Relaxed structures from a DFT study of Co at the Σ9 (221)[1-10] symmetric tilt grain boundary in fcc Rh

They can include metastable forms and reference structures, such as a clean host or a free molecule. Learned potentials proposed many of the starting structures, and made any amorphous part.

A periodic cell (CoRh151, net moment 3.8 μB), relaxed in r2SCAN with the first 24 atoms held:
152
Lattice="5.3749 8.0623 0 -5.3749 8.0623 0 0 0 24.6096" pbc="T T T"
Rh 0.672 2.05 0.546
Rh -2.016 10.112 0.546
Rh 0.672 10.112 0.546
Rh 3.359 10.112 0.546
Rh -0.672 4.211 1.101
Rh 2.016 4.21 1.101
Rh -0.672 12.273 1.101
Rh 2.016 12.273 1.101
Rh -2.016 6.545 1.684
Rh 0.672 6.545 1.684
Rh 3.359 6.545 1.684
Rh 0.672 14.607 1.684
Rh -0.672 2.514 22.925
Rh -3.359 10.576 22.925
Rh -0.672 10.576 22.925
Rh 2.016 10.576 22.925
Rh -4.703 8.241 23.508
Rh -2.016 8.241 23.508
Rh 0.672 8.241 23.508
Rh 3.359 8.241 23.508
Rh -3.359 6.081 24.064
Rh -0.672 6.081 24.064
Rh 2.016 6.081 24.064
Rh -0.672 14.143 24.064
Rh -3.36 8.733 2.371
Rh -0.673 8.733 2.37
Rh 2.014 8.732 2.367
Rh 4.702 8.732 2.367
Rh 0.671 2.923 3.015
Rh -2.016 10.986 3.016
Rh 0.671 10.986 3.015
Rh 3.359 10.986 3.015
Rh -3.36 5.172 3.615
Rh -0.672 5.172 3.614
Rh 2.016 5.17 3.612
Rh -0.673 13.233 3.612
Rh 3.358 7.396 4.248
Rh -4.705 7.395 4.251
Rh -2.017 7.397 4.258
Rh 0.671 7.395 4.251
Rh -0.672 1.575 4.907
Rh -3.36 9.639 4.911
Rh -0.673 9.639 4.911
Rh 2.014 9.637 4.907
Rh -2.015 3.834 5.526
Rh 0.673 3.834 5.523
Rh -2.015 11.895 5.529
Rh 0.672 11.896 5.524
Rh -3.363 6.055 6.163
Rh -0.67 6.055 6.162
Rh 2.016 6.056 6.156
Rh -0.673 14.119 6.156
Rh -4.703 8.279 6.794
Rh -2.017 8.278 6.797
Rh 0.668 8.279 6.793
Rh 3.358 8.278 6.789
Rh -0.67 2.475 7.409
Rh -3.357 10.539 7.418
Rh -0.674 10.54 7.418
Rh 2.014 10.537 7.409
Rh -2.015 4.723 8.064
Rh 0.674 4.719 8.064
Rh -2.016 12.779 8.071
Rh 0.671 12.782 8.064
Rh -3.358 6.947 8.715
Rh -0.674 6.947 8.714
Rh 2.014 6.942 8.702
Rh -0.671 15.004 8.702
Rh 0.677 1.126 9.304
Rh -2.016 9.194 9.331
Rh 0.666 9.189 9.303
Rh 3.359 9.189 9.298
Rh -0.671 3.385 9.938
Rh 2.013 11.447 9.939
Rh 2.024 3.373 9.976
Rh -0.681 11.437 9.976
Rh -2.017 5.575 10.621
Rh 0.674 5.569 10.62
Rh 3.358 5.566 10.625
Rh 0.667 13.632 10.621
Rh -3.354 7.937 11.249
Rh -0.678 7.935 11.247
Rh 2.014 7.904 11.218
Rh 4.704 7.903 11.218
Rh 0.669 2.008 11.751
Co -2.018 10.044 11.75
Rh 0.67 10.07 11.751
Rh 3.357 10.068 11.755
Rh -3.362 6.007 12.845
Rh -0.675 6.006 12.845
Rh 2.011 6.012 12.848
Rh -0.674 14.074 12.849
Rh -2.017 11.887 13.327
Rh -2.017 3.853 13.411
Rh 0.668 3.854 13.409
Rh 0.672 11.917 13.408
Rh -3.35 9.557 13.927
Rh -0.69 9.556 13.926
Rh -0.673 1.504 13.976
Rh 2.009 9.566 13.976
Rh -4.706 7.387 14.664
Rh -2.017 7.386 14.664
Rh 0.671 7.388 14.663
Rh 3.357 7.388 14.667
Rh -3.361 5.137 15.314
Rh -0.672 5.137 15.314
Rh 2.02 5.132 15.306
Rh -0.677 13.196 15.307
Rh 0.674 2.885 15.902
Rh -2.017 10.944 15.871
Rh 0.666 10.947 15.902
Rh 3.358 10.949 15.91
Rh -3.359 8.73 16.536
Rh -0.674 8.73 16.537
Rh 2.013 8.729 16.544
Rh 4.704 8.729 16.543
Rh -2.016 6.491 17.202
Rh 0.674 6.487 17.201
Rh 3.358 6.487 17.202
Rh 0.669 14.55 17.201
Rh -0.673 4.227 17.815
Rh 2.015 4.225 17.81
Rh -0.677 12.287 17.81
Rh 2.011 12.289 17.815
Rh 0.672 2.011 18.45
Rh -2.017 10.074 18.443
Rh 0.668 10.073 18.45
Rh 3.358 10.072 18.452
Rh -3.361 7.855 19.082
Rh -0.671 7.855 19.082
Rh 2.016 7.855 19.087
Rh 4.702 7.855 19.087
Rh -2.018 5.592 19.696
Rh 0.671 5.593 19.698
Rh 3.357 5.593 19.698
Rh 0.668 13.655 19.698
Rh -0.674 3.355 20.361
Rh 2.014 3.355 20.359
Rh -0.675 11.417 20.359
Rh 2.012 11.418 20.361
Rh 0.671 1.132 20.995
Rh -2.017 9.195 20.991
Rh 0.67 9.194 20.995
Rh 3.358 9.194 20.995
Rh -3.361 6.947 21.59
Rh -0.674 6.947 21.59
Rh 2.014 6.947 21.593
Rh -0.673 15.009 21.593
Rh -2.017 4.699 22.241
Rh 0.671 4.698 22.241
Rh -2.017 12.76 22.242
Rh 0.67 12.76 22.242

A periodic cell (CoRh151, net moment 3.5 μB), relaxed in r2SCAN with the first 24 atoms held:
152
Lattice="5.3749 8.0623 0 -5.3749 8.0623 0 0 0 24.6096" pbc="T T T"
Rh 0.672 2.05 0.546
Rh -2.016 10.112 0.546
Rh 0.672 10.112 0.546
Rh 3.359 10.112 0.546
Rh -0.672 4.211 1.101
Rh 2.016 4.21 1.101
Rh -0.672 12.273 1.101
Rh 2.016 12.273 1.101
Rh -2.016 6.545 1.684
Rh 0.672 6.545 1.684
Rh 3.359 6.545 1.684
Rh 0.672 14.607 1.684
Rh -0.672 2.514 22.925
Rh -3.359 10.576 22.925
Rh -0.672 10.576 22.925
Rh 2.016 10.576 22.925
Rh -4.703 8.241 23.508
Rh -2.016 8.241 23.508
Rh 0.672 8.241 23.508
Rh 3.359 8.241 23.508
Rh -3.359 6.081 24.064
Rh -0.672 6.081 24.064
Rh 2.016 6.081 24.064
Rh -0.672 14.143 24.064
Rh -3.36 8.73 2.366
Rh -0.673 8.73 2.365
Rh 2.014 8.73 2.366
Rh 4.702 8.729 2.366
Rh 0.671 2.919 3.012
Rh -2.016 10.982 3.015
Rh 0.671 10.982 3.012
Rh 3.358 10.982 3.013
Rh -3.361 5.166 3.614
Rh -0.671 5.165 3.614
Rh 2.016 5.168 3.61
Rh -0.673 13.23 3.61
Rh -4.703 7.393 4.25
Rh -2.017 7.391 4.246
Rh 0.668 7.393 4.249
Rh 3.357 7.391 4.248
Rh -0.672 1.569 4.906
Rh -3.358 9.634 4.907
Rh -0.675 9.634 4.908
Rh 2.013 9.632 4.906
Rh -2.015 3.831 5.522
Rh 0.669 3.831 5.516
Rh -2.016 11.891 5.52
Rh 0.675 11.894 5.516
Rh 2.013 6.049 6.156
Rh -3.357 6.053 6.157
Rh -0.675 6.053 6.156
Rh -0.671 14.111 6.156
Rh -4.7 8.272 6.789
Rh -2.017 8.282 6.811
Rh 0.665 8.272 6.79
Rh 3.358 8.27 6.79
Rh -0.669 2.466 7.403
Rh -3.351 10.525 7.416
Rh -0.68 10.525 7.416
Rh 2.013 10.529 7.403
Rh -2.016 4.71 8.06
Rh 0.673 4.702 8.056
Rh -2.016 12.767 8.058
Rh 0.669 12.764 8.056
Rh -3.35 6.948 8.702
Rh -0.684 6.947 8.701
Rh 2.01 6.929 8.7
Rh -0.669 14.991 8.7
Rh 0.696 1.113 9.292
Co -2.016 9.166 9.28
Rh 0.647 9.176 9.292
Rh 3.359 9.176 9.292
Rh 2.023 3.349 9.93
Rh -0.67 3.367 9.933
Rh -0.681 11.412 9.929
Rh 2.012 11.43 9.933
Rh 3.358 5.546 10.621
Rh -2.017 5.552 10.619
Rh 0.673 5.552 10.619
Rh 0.668 13.615 10.619
Rh -3.343 7.897 11.185
Rh -0.689 7.897 11.186
Rh 2.014 7.89 11.203
Rh 4.703 7.89 11.202
Rh -2.018 10.04 11.72
Rh 0.672 1.984 11.753
Rh 0.667 10.046 11.753
Rh 3.357 10.049 11.753
Rh -3.364 6.021 12.843
Rh -0.674 6.021 12.843
Rh 2.013 6.016 12.847
Rh -0.676 14.078 12.847
Rh -2.017 3.865 13.392
Rh 0.672 3.857 13.4
Rh -2.017 11.91 13.394
Rh 0.669 11.919 13.399
Rh -0.676 1.521 13.979
Rh -3.361 9.581 13.979
Rh -0.679 9.581 13.979
Rh 2.011 9.582 13.979
Rh -4.706 7.397 14.665
Rh -2.017 7.397 14.664
Rh 0.671 7.397 14.665
Rh 3.358 7.397 14.665
Rh -3.361 5.147 15.311
Rh -0.672 5.147 15.311
Rh 2.016 5.145 15.312
Rh -0.674 13.207 15.313
Rh 0.67 2.899 15.91
Rh -2.017 10.96 15.906
Rh 0.671 10.961 15.91
Rh 3.358 10.962 15.908
Rh -3.36 8.737 16.544
Rh -0.672 8.737 16.544
Rh 2.015 8.737 16.544
Rh 4.702 8.738 16.544
Rh -2.016 6.497 17.204
Rh 0.671 6.497 17.205
Rh 3.359 6.496 17.205
Rh 0.671 14.559 17.205
Rh -0.674 4.236 17.818
Rh 2.013 4.235 17.819
Rh -0.675 12.297 17.819
Rh 2.013 12.298 17.818
Rh 0.67 2.017 18.453
Rh -2.017 10.079 18.453
Rh 0.671 10.08 18.453
Rh 3.358 10.08 18.453
Rh -3.36 7.861 19.087
Rh -0.672 7.861 19.087
Rh 2.016 7.861 19.087
Rh 4.703 7.861 19.087
Rh -2.018 5.6 19.701
Rh 0.67 5.6 19.701
Rh 3.357 5.599 19.701
Rh 0.67 13.662 19.701
Rh -0.674 3.36 20.362
Rh 2.013 3.36 20.363
Rh -0.674 11.422 20.363
Rh 2.013 11.423 20.362
Rh 0.67 1.135 20.996
Rh -2.017 9.198 20.995
Rh 0.671 9.198 20.996
Rh 3.358 9.198 20.996
Rh -3.361 6.95 21.594
Rh -0.673 6.95 21.594
Rh 2.014 6.95 21.594
Rh -0.673 15.013 21.595
Rh -2.017 4.7 22.243
Rh 0.67 4.7 22.243
Rh -2.017 12.762 22.243
Rh 0.67 12.762 22.243

A periodic cell (CoRh151, net moment 3.7 μB), relaxed in r2SCAN with the first 24 atoms held:
152
Lattice="5.3749 8.0623 0 -5.3749 8.0623 0 0 0 24.6096" pbc="T T T"
Rh 0.672 2.05 0.546
Rh -2.016 10.112 0.546
Rh 0.672 10.112 0.546
Rh 3.359 10.112 0.546
Rh -0.672 4.211 1.101
Rh 2.016 4.21 1.101
Rh -0.672 12.273 1.101
Rh 2.016 12.273 1.101
Rh -2.016 6.545 1.684
Rh 0.672 6.545 1.684
Rh 3.359 6.545 1.684
Rh 0.672 14.607 1.684
Rh -0.672 2.514 22.925
Rh -3.359 10.576 22.925
Rh -0.672 10.576 22.925
Rh 2.016 10.576 22.925
Rh -4.703 8.241 23.508
Rh -2.016 8.241 23.508
Rh 0.672 8.241 23.508
Rh 3.359 8.241 23.508
Rh -3.359 6.081 24.064
Rh -0.672 6.081 24.064
Rh 2.016 6.081 24.064
Rh -0.672 14.143 24.064
Rh -3.361 8.728 2.363
Rh -0.673 8.729 2.365
Rh 2.016 8.729 2.363
Rh 4.702 8.729 2.366
Rh 0.671 2.921 3.012
Rh -2.019 10.98 3.015
Rh 0.674 10.98 3.014
Rh 3.359 10.983 3.012
Rh -3.361 5.169 3.612
Rh -0.672 5.168 3.61
Rh 2.017 5.168 3.612
Rh -0.672 13.23 3.607
Rh -2.018 7.392 4.248
Rh 0.671 7.392 4.248
Rh -4.706 7.392 4.25
Rh 3.359 7.392 4.25
Rh -0.673 1.565 4.906
Rh -3.358 9.633 4.898
Rh -0.673 9.635 4.906
Rh 2.012 9.634 4.898
Rh -2.017 3.827 5.521
Rh 0.674 3.826 5.521
Rh -2.012 11.895 5.522
Rh 0.669 11.894 5.522
Rh -0.672 6.049 6.155
Rh -3.366 6.052 6.156
Rh 2.02 6.051 6.156
Rh -0.672 14.125 6.171
Rh -4.711 8.266 6.799
Rh -2.019 8.27 6.787
Rh 0.673 8.27 6.786
Rh 3.364 8.266 6.798
Rh -0.672 2.462 7.404
Rh -3.361 10.523 7.4
Rh -0.672 10.534 7.403
Rh 2.017 10.524 7.4
Rh -2.02 4.706 8.059
Rh 0.677 4.705 8.059
Rh -2.003 12.791 8.061
Rh 0.66 12.79 8.061
Rh -3.373 6.93 8.697
Rh -0.672 6.931 8.696
Rh 2.028 6.93 8.696
Co -0.672 14.986 8.723
Rh 0.663 1.096 9.285
Rh -2.019 9.179 9.288
Rh 0.676 9.179 9.288
Rh 3.368 9.16 9.285
Rh -0.672 3.365 9.934
Rh 2.018 3.371 9.936
Rh -0.672 11.434 9.935
Rh 2.013 11.433 9.936
Rh -2.017 5.547 10.62
Rh 0.671 5.546 10.621
Rh 3.368 5.559 10.601
Rh 0.662 13.621 10.601
Rh -3.362 7.891 11.199
Rh -0.672 7.89 11.198
Rh 2.019 7.891 11.199
Rh 4.703 7.875 11.175
Rh 0.665 1.984 11.752
Rh -2.019 10.05 11.754
Rh 0.671 10.05 11.753
Rh 3.363 10.047 11.752
Rh -3.365 6.018 12.844
Rh -0.675 6.018 12.846
Rh 2.015 6.018 12.844
Rh -0.675 14.076 12.838
Rh -2.017 3.86 13.397
Rh 0.67 3.86 13.397
Rh -2.017 11.919 13.401
Rh 0.67 11.918 13.402
Rh -0.676 1.524 13.985
Rh -3.364 9.58 13.98
Rh -0.676 9.58 13.98
Rh 2.012 9.58 13.98
Rh -4.706 7.398 14.663
Rh -2.019 7.396 14.665
Rh 0.672 7.397 14.665
Rh 3.359 7.398 14.663
Rh -3.362 5.146 15.313
Rh -0.673 5.146 15.312
Rh 2.016 5.146 15.313
Rh -0.673 13.21 15.312
Rh 0.67 2.899 15.911
Rh -2.017 10.96 15.911
Rh 0.67 10.96 15.911
Rh 3.357 10.962 15.911
Rh -3.36 8.737 16.545
Rh -0.673 8.736 16.543
Rh 2.015 8.737 16.545
Rh 4.702 8.737 16.545
Rh -2.016 6.496 17.205
Rh 0.671 6.496 17.205
Rh 3.358 6.497 17.205
Rh 0.671 14.56 17.205
Rh -0.675 4.235 17.819
Rh 2.013 4.236 17.819
Rh -0.675 12.299 17.818
Rh 2.013 12.298 17.819
Rh 0.671 2.017 18.454
Rh -2.018 10.079 18.453
Rh 0.671 10.079 18.453
Rh 3.358 10.08 18.454
Rh -3.359 7.861 19.088
Rh -0.672 7.861 19.088
Rh 2.015 7.861 19.088
Rh 4.703 7.861 19.088
Rh -2.018 5.6 19.702
Rh 0.67 5.6 19.702
Rh 3.357 5.6 19.702
Rh 0.669 13.662 19.702
Rh -0.674 3.36 20.363
Rh 2.013 3.36 20.363
Rh -0.674 11.423 20.361
Rh 2.013 11.422 20.363
Rh 0.671 1.136 20.996
Rh -2.017 9.198 20.996
Rh 0.67 9.198 20.996
Rh 3.358 9.198 20.996
Rh -3.361 6.95 21.595
Rh -0.673 6.951 21.595
Rh 2.014 6.95 21.595
Rh -0.673 15.013 21.595
Rh -2.017 4.7 22.243
Rh 0.671 4.7 22.243
Rh -2.017 12.763 22.243
Rh 0.67 12.763 22.243

A periodic cell (CoRh151, net moment 3.6 μB), relaxed in r2SCAN with the first 24 atoms held:
152
Lattice="5.3749 8.0623 0 -5.3749 8.0623 0 0 0 24.6096" pbc="T T T"
Rh 0.672 2.05 0.546
Rh -2.016 10.112 0.546
Rh 0.672 10.112 0.546
Rh 3.359 10.112 0.546
Rh -0.672 4.211 1.101
Rh 2.016 4.21 1.101
Rh -0.672 12.273 1.101
Rh 2.016 12.273 1.101
Rh -2.016 6.545 1.684
Rh 0.672 6.545 1.684
Rh 3.359 6.545 1.684
Rh 0.672 14.607 1.684
Rh -0.672 2.514 22.925
Rh -3.359 10.576 22.925
Rh -0.672 10.576 22.925
Rh 2.016 10.576 22.925
Rh -4.703 8.241 23.508
Rh -2.016 8.241 23.508
Rh 0.672 8.241 23.508
Rh 3.359 8.241 23.508
Rh -3.359 6.081 24.064
Rh -0.672 6.081 24.064
Rh 2.016 6.081 24.064
Rh -0.672 14.143 24.064
Rh -3.36 8.729 2.365
Rh -0.673 8.728 2.366
Rh 2.015 8.729 2.365
Rh 4.702 8.728 2.367
Rh 0.671 2.918 3.013
Rh -2.016 10.98 3.013
Rh 0.671 10.981 3.013
Rh 3.359 10.98 3.013
Rh -3.36 5.165 3.609
Rh -0.672 5.165 3.61
Rh 2.016 5.165 3.609
Rh -0.672 13.226 3.618
Rh -4.704 7.387 4.248
Rh -2.018 7.387 4.248
Rh 0.671 7.387 4.248
Rh 3.357 7.387 4.248
Rh -0.673 1.564 4.906
Rh -3.361 9.627 4.902
Rh -0.673 9.626 4.905
Rh 2.015 9.627 4.902
Rh -2.015 3.825 5.519
Rh 0.672 3.825 5.519
Rh -2.017 11.883 5.524
Rh 0.675 11.884 5.524
Rh -3.361 6.045 6.155
Rh -0.672 6.045 6.154
Rh 2.017 6.045 6.155
Rh -0.672 14.103 6.156
Rh -4.707 8.264 6.79
Rh -2.019 8.266 6.788
Rh 0.672 8.266 6.788
Rh 3.36 8.264 6.79
Rh -0.672 2.46 7.403
Rh -3.357 10.526 7.397
Rh -0.672 10.525 7.407
Rh 2.014 10.527 7.397
Rh -2.014 4.701 8.062
Rh 0.672 4.701 8.062
Rh -2.015 12.765 8.066
Rh 0.673 12.765 8.066
Rh -3.362 6.927 8.697
Rh -0.672 6.924 8.7
Rh 2.017 6.926 8.697
Rh -0.672 14.993 8.721
Rh 0.662 1.109 9.296
Rh -2.019 9.172 9.293
Rh 0.676 9.171 9.294
Rh 3.37 9.171 9.297
Rh -0.672 3.355 9.946
Rh 2.016 3.355 9.943
Rh -0.672 11.423 9.943
Rh 2.015 11.418 9.943
Rh -2.02 5.539 10.627
Rh 0.674 5.538 10.627
Rh 3.357 5.554 10.626
Rh 0.672 13.616 10.627
Rh -3.374 7.877 11.194
Rh -0.672 7.886 11.207
Rh 2.031 7.877 11.195
Co 4.702 7.894 11.182
Rh 0.643 1.948 11.762
Rh -2.023 10.037 11.758
Rh 0.676 10.037 11.757
Rh 3.385 10.012 11.762
Rh -0.675 6.017 12.85
Rh -0.675 14.121 12.819
Rh -3.361 6.022 12.851
Rh 2.011 6.021 12.851
Rh -2.017 3.859 13.395
Rh 0.669 3.858 13.394
Rh -2.018 11.927 13.39
Rh 0.671 11.928 13.39
Rh -0.676 1.536 14.004
Rh -3.365 9.595 13.985
Rh -0.676 9.592 13.981
Rh 2.013 9.594 13.985
Rh -4.705 7.407 14.662
Rh -2.017 7.404 14.666
Rh 0.67 7.404 14.666
Rh 3.358 7.407 14.662
Rh -0.673 5.15 15.309
Rh -3.364 5.151 15.313
Rh 2.018 5.151 15.313
Rh -0.673 13.216 15.302
Rh 0.672 2.907 15.915
Rh -2.016 10.969 15.91
Rh 0.669 10.969 15.91
Rh 3.356 10.969 15.915
Rh -3.358 8.743 16.546
Rh -0.673 8.743 16.545
Rh 2.013 8.743 16.546
Rh 4.702 8.743 16.548
Rh -2.016 6.5 17.203
Rh 0.67 6.499 17.204
Rh 3.358 6.503 17.203
Rh 0.671 14.565 17.203
Rh -0.675 4.24 17.821
Rh 2.013 4.241 17.82
Rh -0.675 12.304 17.817
Rh 2.012 12.303 17.82
Rh 0.671 2.021 18.455
Rh -2.017 10.084 18.454
Rh 0.67 10.084 18.454
Rh 3.357 10.084 18.455
Rh -3.359 7.864 19.088
Rh -0.672 7.864 19.087
Rh 2.015 7.864 19.088
Rh 4.703 7.864 19.088
Rh -2.018 5.603 19.702
Rh 0.67 5.603 19.702
Rh 3.358 5.604 19.701
Rh 0.669 13.666 19.701
Rh -0.674 3.363 20.364
Rh 2.014 3.364 20.363
Rh -0.674 11.426 20.361
Rh 2.013 11.426 20.363
Rh 0.67 1.138 20.996
Rh -2.017 9.2 20.995
Rh 0.67 9.201 20.995
Rh 3.358 9.2 20.996
Rh -3.361 6.952 21.595
Rh -0.673 6.952 21.595
Rh 2.014 6.952 21.595
Rh -0.673 15.015 21.595
Rh -2.017 4.701 22.244
Rh 0.671 4.702 22.244
Rh -2.017 12.764 22.243
Rh 0.67 12.764 22.243

A periodic cell (CoRh151, net moment 3.1 μB), relaxed in r2SCAN with the first 24 atoms held:
152
Lattice="5.3749 8.0623 0 -5.3749 8.0623 0 0 0 24.6096" pbc="T T T"
Rh 0.672 2.05 0.546
Rh -2.016 10.112 0.546
Rh 0.672 10.112 0.546
Rh 3.359 10.112 0.546
Rh -0.672 4.211 1.101
Rh 2.016 4.21 1.101
Rh -0.672 12.273 1.101
Rh 2.016 12.273 1.101
Rh -2.016 6.545 1.684
Rh 0.672 6.545 1.684
Rh 3.359 6.545 1.684
Rh 0.672 14.607 1.684
Rh -0.672 2.514 22.925
Rh -3.359 10.576 22.925
Rh -0.672 10.576 22.925
Rh 2.016 10.576 22.925
Rh -4.703 8.241 23.508
Rh -2.016 8.241 23.508
Rh 0.672 8.241 23.508
Rh 3.359 8.241 23.508
Rh -3.359 6.081 24.064
Rh -0.672 6.081 24.064
Rh 2.016 6.081 24.064
Rh -0.672 14.143 24.064
Rh -3.361 8.728 2.367
Rh -0.673 8.729 2.373
Rh 2.016 8.728 2.366
Rh 4.702 8.729 2.366
Rh 0.671 2.92 3.014
Rh -2.017 10.982 3.012
Rh 0.672 10.983 3.012
Rh 3.358 10.982 3.014
Rh -3.361 5.166 3.61
Rh -0.672 5.166 3.61
Rh 2.016 5.166 3.61
Rh -0.673 13.226 3.614
Rh -4.706 7.389 4.249
Rh 3.359 7.389 4.249
Rh -2.022 7.384 4.251
Rh 0.674 7.384 4.251
Rh -0.673 1.568 4.904
Rh -3.359 9.631 4.906
Rh -0.673 9.622 4.889
Rh 2.013 9.631 4.906
Rh -2.016 3.829 5.521
Rh 0.673 3.829 5.521
Rh -2.013 11.887 5.524
Rh 0.67 11.887 5.525
Rh -3.363 6.046 6.157
Rh 2.018 6.047 6.157
Rh -0.672 6.052 6.155
Rh -0.673 14.107 6.158
Rh -4.704 8.267 6.79
Rh -2.015 8.272 6.791
Rh 0.669 8.272 6.791
Rh 3.357 8.267 6.79
Rh -0.671 2.465 7.404
Rh -3.359 10.53 7.403
Rh -0.672 10.532 7.411
Rh 2.015 10.531 7.403
Rh -2.016 4.71 8.058
Rh 0.673 4.71 8.058
Rh -2.007 12.754 8.08
Rh 0.663 12.754 8.08
Rh -3.36 6.928 8.702
Rh -0.673 6.93 8.701
Rh 2.015 6.928 8.701
Rh -0.673 14.983 8.704
Rh 0.675 1.111 9.294
Rh -2.006 9.201 9.288
Rh 0.662 9.2 9.288
Rh 3.357 9.174 9.294
Rh -0.672 3.369 9.939
Rh 2.006 3.366 9.935
Rh 2.024 11.429 9.935
Co -0.672 11.445 9.951
Rh 3.369 5.535 10.626
Rh -2.021 5.551 10.622
Rh 0.676 5.551 10.622
Rh 0.659 13.596 10.625
Rh -3.355 7.894 11.203
Rh -0.672 7.902 11.2
Rh 2.012 7.894 11.204
Rh 4.703 7.894 11.206
Rh -2.006 10.065 11.74
Rh 0.66 10.066 11.739
Rh 0.674 1.989 11.757
Rh 3.354 10.052 11.757
Rh -3.361 6.023 12.849
Rh -0.675 6.024 12.845
Rh 2.011 6.023 12.849
Rh -0.675 14.087 12.85
Rh -2.018 3.865 13.396
Rh 0.671 3.864 13.396
Rh -2.017 11.928 13.397
Rh 0.669 11.928 13.398
Rh -0.676 1.524 13.984
Rh -3.357 9.588 13.978
Rh -0.676 9.584 13.973
Rh 2.006 9.588 13.977
Rh -4.704 7.403 14.667
Rh -2.017 7.403 14.666
Rh 0.67 7.403 14.666
Rh 3.357 7.403 14.667
Rh -3.36 5.151 15.315
Rh -0.673 5.151 15.312
Rh 2.014 5.151 15.315
Rh -0.673 13.214 15.314
Rh 0.671 2.901 15.908
Rh -2.017 10.966 15.909
Rh 0.669 10.966 15.91
Rh 3.357 10.963 15.908
Rh -3.36 8.742 16.545
Rh -0.673 8.741 16.545
Rh 2.014 8.742 16.545
Rh 4.702 8.741 16.545
Rh -2.016 6.501 17.206
Rh 0.671 6.5 17.206
Rh 3.358 6.501 17.207
Rh 0.672 14.563 17.207
Rh -0.675 4.238 17.817
Rh 2.013 4.238 17.819
Rh -0.675 12.301 17.82
Rh 2.013 12.301 17.819
Rh 0.67 2.02 18.453
Rh -2.017 10.083 18.454
Rh 0.67 10.083 18.454
Rh 3.358 10.083 18.453
Rh -3.359 7.864 19.088
Rh -0.672 7.863 19.087
Rh 2.015 7.864 19.088
Rh 4.703 7.864 19.088
Rh -2.018 5.602 19.701
Rh 0.67 5.601 19.701
Rh 3.357 5.602 19.702
Rh 0.67 13.664 19.702
Rh -0.674 3.362 20.362
Rh 2.013 3.362 20.363
Rh -0.674 11.424 20.363
Rh 2.013 11.424 20.363
Rh 0.671 1.137 20.996
Rh -2.017 9.199 20.996
Rh 0.671 9.199 20.996
Rh 3.358 9.2 20.996
Rh -3.361 6.951 21.595
Rh -0.673 6.952 21.594
Rh 2.014 6.951 21.595
Rh -0.673 15.014 21.595
Rh -2.017 4.701 22.243
Rh 0.67 4.701 22.243
Rh -2.017 12.763 22.243
Rh 0.67 12.763 22.244
